Relaxed structures: Fm-3m LiF(100) on Fm-3m CaS(100)

10 cells of LiF(100) on 5 of CaS(100), with [021] along [01-3]; the film is strained by +1.3% and +1.3% in the plane and −0.6% along its normal. The learned potential PET-MAD placed the film on the substrate, for up to three pairs of terminations. DFT then relaxed up to 6 Å on each side of the interface, with the rest of the substrate held and the rest of the film rigid, and the same atoms of each slab alone.

The interface (35 Ca, 90 F, 90 Li and 35 S atoms), relaxed in r2SCAN+rVV10:
250
Lattice="4.0193 8.0386 0 -8.0386 4.0193 0 0 0 50.4" pbc="T T F"
S -2.006 2.008 7.365
Ca -4.016 4.017 7.446
Ca 0.003 4.017 7.446
S -6.026 6.027 7.365
S -2.006 6.027 7.365
S 2.013 6.027 7.365
Ca -4.016 8.036 7.446
Ca 0.003 8.036 7.446
S -2.006 10.046 7.365
Ca -4.016 12.055 7.446
S 0 -0.001 10.239
Ca -2.007 2.009 10.205
S -4.019 4.019 10.239
S 0 4.019 10.239
Ca -6.027 6.028 10.205
Ca -2.007 6.028 10.205
Ca 2.012 6.028 10.205
S -4.019 8.038 10.239
S 0 8.038 10.239
Ca -2.007 10.047 10.205
Ca 0 0 13.062
S -2.01 2.01 13.062
Ca -4.019 4.019 13.062
Ca 0 4.019 13.062
S -6.029 6.029 13.062
S -2.01 6.029 13.062
S 2.01 6.029 13.062
Ca -4.019 8.039 13.062
Ca 0 8.039 13.062
S -2.01 10.048 13.062
S 0 0 15.904
Ca -2.01 2.01 15.904
S -4.019 4.019 15.904
S 0 4.019 15.904
Ca -6.029 6.029 15.904
Ca -2.01 6.029 15.904
Ca 2.01 6.029 15.904
S -4.019 8.039 15.904
S 0 8.039 15.904
Ca -2.01 10.048 15.904
Ca 0 0 18.746
S -2.01 2.01 18.746
Ca -4.019 4.019 18.746
Ca 0 4.019 18.746
S -6.029 6.029 18.746
S -2.01 6.029 18.746
S 2.01 6.029 18.746
Ca -4.019 8.039 18.746
Ca 0 8.039 18.746
S -2.01 10.048 18.746
S 0.005 0.011 21.58
Ca -2.018 1.996 21.594
S -4.011 4.015 21.581
S -0.001 4.021 21.576
Ca -6.013 6.023 21.593
Ca -2.026 6.038 21.595
Ca 2.016 6.047 21.594
S -4.029 8.046 21.581
S -0.007 8.032 21.582
Ca -2.011 10.05 21.551
Ca -0.001 4.022 24.309
S -2.012 10.052 24.312
S -2.005 1.986 24.449
Ca -7.996 4.013 24.41
Ca -4.031 3.979 24.414
S -6.003 6.039 24.446
S -2.038 6.025 24.449
S 2.002 6.06 24.447
Ca -4.011 8.085 24.412
Ca -0.046 8.053 24.414
F -4.332 3.385 26.842
F -7.404 3.733 26.838
F -3.724 8.722 26.85
Li -2.048 10.045 26.8
F -0.684 8.361 26.853
Li -5.706 5.013 27.044
Li -3.075 1.697 27.058
Li 3.025 6.395 27.051
Li -2.365 7.096 27.072
Li -0.481 1.313 27.31
Li -2.746 4.503 27.318
F -4.037 6.058 27.265
Li 0.431 6.772 27.327
Li -5.328 7.606 27.32
F 1.983 8.06 27.265
F 1.106 2.483 27.385
F -1.581 2.917 27.391
F 1.54 5.171 27.392
F -1.147 5.606 27.399
Li -0.022 4.044 27.546
F -2.03 10.073 28.941
F -3.286 1.662 29.145
Li -4.475 3.246 29.113
F -5.677 4.798 29.141
F -2.402 7.31 29.148
Li -0.817 8.496 29.128
Li -3.608 8.86 29.124
F -4.794 10.446 29.145
Li -3.245 11.649 29.117
F -0.431 1.193 29.24
F -2.871 4.455 29.244
Li -4.044 6.049 29.181
F 0.392 6.893 29.249
F -5.209 7.652 29.243
Li 1.99 8.061 29.18
Li 1.176 2.398 29.271
Li -1.667 2.843 29.275
Li 1.623 5.243 29.274
Li -1.221 5.686 29.28
F -0.02 4.042 29.373
Li -0.428 1.209 31.188
Li -3.258 1.636 31.169
F 1.196 2.41 31.205
F -1.654 2.827 31.206
F -4.471 3.229 31.161
Li -0.022 4.044 31.234
Li -2.859 4.449 31.189
Li -5.651 4.827 31.167
F 1.613 5.261 31.207
F -1.238 5.677 31.208
F -4.041 6.054 31.178
Li 3.214 6.454 31.169
Li 0.386 6.879 31.191
Li -2.433 7.279 31.17
Li -5.228 7.656 31.189
F 1.99 8.064 31.178
F -0.836 8.494 31.162
F -3.61 8.879 31.161
Li -2.031 10.075 31.192
F -3.225 11.653 31.16
F -0.423 1.231 33.161
F -3.237 1.633 33.161
Li 1.185 2.437 33.161
Li -1.629 2.839 33.161
Li -4.442 3.241 33.161
Li -7.256 3.643 33.161
F -0.021 4.045 33.161
F -2.835 4.447 33.161
F -5.648 4.849 33.161
Li 1.586 5.25 33.161
Li -1.227 5.652 33.161
Li -4.04 6.054 33.161
F 3.194 6.456 33.161
F 0.381 6.858 33.161
F -2.433 7.26 33.161
F -5.246 7.662 33.161
Li 1.988 8.064 33.161
Li -0.825 8.466 33.161
Li -3.639 8.868 33.161
F -2.031 10.074 33.161
Li -0.423 1.231 35.132
Li -3.237 1.633 35.132
F 1.185 2.437 35.132
F -1.629 2.839 35.132
F -4.442 3.241 35.132
F -7.256 3.643 35.132
Li -0.021 4.045 35.132
Li -2.835 4.447 35.132
Li -5.648 4.849 35.132
F 1.586 5.25 35.132
F -1.227 5.652 35.132
F -4.04 6.054 35.132
Li 3.194 6.456 35.132
Li 0.381 6.858 35.132
Li -2.433 7.26 35.132
Li -5.246 7.662 35.132
F 1.988 8.064 35.132
F -0.825 8.466 35.132
F -3.639 8.868 35.132
Li -2.031 10.074 35.132
F -0.423 1.231 37.102
F -3.237 1.633 37.102
Li 1.185 2.437 37.102
Li -1.629 2.839 37.102
Li -4.442 3.241 37.102
Li -7.256 3.643 37.102
F -0.021 4.045 37.102
F -2.835 4.447 37.102
F -5.648 4.849 37.102
Li 1.586 5.25 37.102
Li -1.227 5.652 37.102
Li -4.04 6.054 37.102
F 3.194 6.456 37.102
F 0.381 6.858 37.102
F -2.433 7.26 37.102
F -5.246 7.662 37.102
Li 1.988 8.064 37.102
Li -0.825 8.466 37.102
Li -3.639 8.868 37.102
F -2.031 10.074 37.102
Li -0.423 1.231 39.073
Li -3.237 1.633 39.073
F 1.185 2.437 39.073
F -1.629 2.839 39.073
F -4.442 3.241 39.073
F -7.256 3.643 39.073
Li -0.021 4.045 39.073
Li -2.835 4.447 39.073
Li -5.648 4.849 39.073
F 1.586 5.25 39.073
F -1.227 5.652 39.073
F -4.04 6.054 39.073
Li 3.194 6.456 39.073
Li 0.381 6.858 39.073
Li -2.433 7.26 39.073
Li -5.246 7.662 39.073
F 1.988 8.064 39.073
F -0.825 8.466 39.073
F -3.639 8.868 39.073
Li -2.031 10.074 39.073
F -0.421 1.23 41.046
F -3.234 1.632 41.046
F -0.019 4.044 41.046
F -2.833 4.446 41.046
F -5.646 4.848 41.046
F 3.196 6.456 41.046
F 0.383 6.858 41.046
F -2.431 7.26 41.046
F -5.244 7.661 41.046
F -2.029 10.073 41.046
Li 1.19 2.439 41.058
Li -1.624 2.841 41.058
Li -4.437 3.243 41.058
Li -7.251 3.645 41.058
Li 1.591 5.253 41.058
Li -1.222 5.655 41.058
Li -4.035 6.057 41.058
Li 1.993 8.066 41.058
Li -0.82 8.468 41.058
Li -3.634 8.87 41.058
Li -0.422 1.23 42.977
Li -3.236 1.632 42.977
Li -0.02 4.043 42.977
Li -2.834 4.445 42.977
Li -5.647 4.847 42.977
Li 3.195 6.455 42.977
Li 0.382 6.857 42.977
Li -2.432 7.259 42.977
Li -5.245 7.661 42.977
Li -2.03 10.072 42.977
F 1.189 2.437 43.058
F -1.624 2.839 43.058
F -4.438 3.241 43.058
F -7.252 3.643 43.058
F 1.591 5.25 43.058
F -1.223 5.652 43.058
F -4.036 6.054 43.058
F 1.993 8.064 43.058
F -0.821 8.466 43.058
F -3.634 8.868 43.058

The strained slab of Fm-3m LiF(100) alone (90 F and 90 Li atoms), relaxed in r2SCAN+rVV10:
180
Lattice="4.0193 8.0386 0 -8.0386 4.0193 0 0 0 30.24" pbc="T T F"
F 1.186 2.439 7.209
F -1.628 2.841 7.208
F -4.441 3.244 7.208
F -7.255 3.646 7.208
F 1.588 5.253 7.208
F -1.226 5.655 7.208
F -4.039 6.057 7.208
F 1.99 8.066 7.208
F -0.823 8.468 7.208
F -3.637 8.87 7.208
Li -0.423 1.231 7.267
Li -3.238 1.633 7.267
Li -0.022 4.044 7.268
Li -2.836 4.447 7.267
Li -5.648 4.851 7.268
Li 3.193 6.458 7.267
Li 0.38 6.859 7.267
Li -2.433 7.26 7.268
Li -5.246 7.664 7.268
Li -2.032 10.076 7.268
F -0.422 1.233 9.205
F -3.236 1.635 9.205
Li 1.184 2.439 9.192
Li -1.63 2.841 9.192
Li -4.444 3.244 9.193
Li -7.257 3.645 9.192
F -0.02 4.047 9.205
F -2.834 4.449 9.205
F -5.647 4.851 9.205
Li 1.587 5.253 9.193
Li -1.227 5.654 9.192
Li -4.04 6.057 9.193
F 3.195 6.459 9.205
F 0.382 6.86 9.205
F -2.431 7.263 9.205
F -5.245 7.665 9.205
Li 1.987 8.066 9.192
Li -0.825 8.468 9.192
Li -3.638 8.87 9.193
F -2.03 10.076 9.205
Li -0.426 1.232 11.177
Li -3.24 1.637 11.177
F 1.185 2.44 11.177
F -1.629 2.842 11.177
F -4.442 3.244 11.177
F -7.256 3.646 11.177
Li -0.024 4.045 11.177
Li -2.838 4.45 11.177
Li -5.653 4.849 11.178
F 1.587 5.253 11.176
F -1.227 5.656 11.176
F -4.04 6.058 11.177
Li 3.191 6.459 11.178
Li 0.379 6.86 11.176
Li -2.434 7.262 11.178
Li -5.249 7.664 11.178
F 1.989 8.067 11.177
F -0.825 8.469 11.176
F -3.638 8.871 11.177
Li -2.034 10.074 11.178
F -0.424 1.235 13.151
F -3.238 1.637 13.151
Li 1.183 2.441 13.151
Li -1.63 2.842 13.151
Li -4.444 3.244 13.151
Li -7.257 3.646 13.151
F -0.022 4.048 13.151
F -2.836 4.45 13.151
F -5.649 4.852 13.151
Li 1.585 5.254 13.151
Li -1.228 5.656 13.151
Li -4.042 6.058 13.151
F 3.193 6.46 13.151
F 0.38 6.862 13.151
F -2.434 7.264 13.151
F -5.247 7.666 13.151
Li 1.987 8.068 13.151
Li -0.826 8.47 13.151
Li -3.64 8.871 13.151
F -2.032 10.077 13.151
Li -0.424 1.235 15.122
Li -3.238 1.637 15.122
F 1.183 2.441 15.122
F -1.63 2.842 15.122
F -4.444 3.244 15.122
F -7.257 3.646 15.122
Li -0.022 4.048 15.122
Li -2.836 4.45 15.122
Li -5.649 4.852 15.122
F 1.585 5.254 15.122
F -1.228 5.656 15.122
F -4.042 6.058 15.122
Li 3.193 6.46 15.122
Li 0.38 6.862 15.122
Li -2.434 7.264 15.122
Li -5.247 7.666 15.122
F 1.987 8.068 15.122
F -0.826 8.47 15.122
F -3.64 8.871 15.122
Li -2.032 10.077 15.122
F -0.424 1.235 17.092
F -3.238 1.637 17.092
Li 1.183 2.441 17.092
Li -1.63 2.842 17.092
Li -4.444 3.244 17.092
Li -7.257 3.646 17.092
F -0.022 4.048 17.092
F -2.836 4.45 17.092
F -5.649 4.852 17.092
Li 1.585 5.254 17.092
Li -1.228 5.656 17.092
Li -4.042 6.058 17.092
F 3.193 6.46 17.092
F 0.38 6.862 17.092
F -2.434 7.264 17.092
F -5.247 7.666 17.092
Li 1.987 8.068 17.092
Li -0.826 8.47 17.092
Li -3.64 8.871 17.092
F -2.032 10.077 17.092
Li -0.424 1.235 19.063
Li -3.238 1.637 19.063
F 1.183 2.441 19.063
F -1.63 2.842 19.063
F -4.444 3.244 19.063
F -7.257 3.646 19.063
Li -0.022 4.048 19.063
Li -2.836 4.45 19.063
Li -5.649 4.852 19.063
F 1.585 5.254 19.063
F -1.228 5.656 19.063
F -4.042 6.058 19.063
Li 3.193 6.46 19.063
Li 0.38 6.862 19.063
Li -2.434 7.264 19.063
Li -5.247 7.666 19.063
F 1.987 8.068 19.063
F -0.826 8.47 19.063
F -3.64 8.871 19.063
Li -2.032 10.077 19.063
F -0.422 1.234 21.036
F -3.236 1.636 21.036
Li 1.188 2.443 21.048
Li -1.625 2.845 21.048
Li -4.439 3.247 21.048
Li -7.252 3.649 21.048
F -0.02 4.048 21.036
F -2.834 4.449 21.036
F -5.647 4.851 21.036
Li 1.59 5.257 21.048
Li -1.223 5.658 21.048
Li -4.037 6.06 21.048
F 3.195 6.459 21.036
F 0.382 6.861 21.036
F -2.432 7.263 21.036
F -5.245 7.665 21.036
Li 1.992 8.07 21.048
Li -0.821 8.472 21.048
Li -3.635 8.874 21.048
F -2.03 10.077 21.036
Li -0.423 1.234 22.967
Li -3.237 1.635 22.967
F 1.188 2.44 23.048
F -1.626 2.842 23.048
F -4.439 3.244 23.048
F -7.253 3.646 23.048
Li -0.021 4.047 22.967
Li -2.835 4.449 22.967
Li -5.648 4.851 22.967
F 1.59 5.254 23.048
F -1.224 5.656 23.048
F -4.037 6.058 23.048
Li 3.194 6.459 22.967
Li 0.381 6.861 22.967
Li -2.433 7.263 22.967
Li -5.246 7.664 22.967
F 1.992 8.067 23.048
F -0.822 8.469 23.048
F -3.635 8.871 23.048
Li -2.031 10.076 22.967
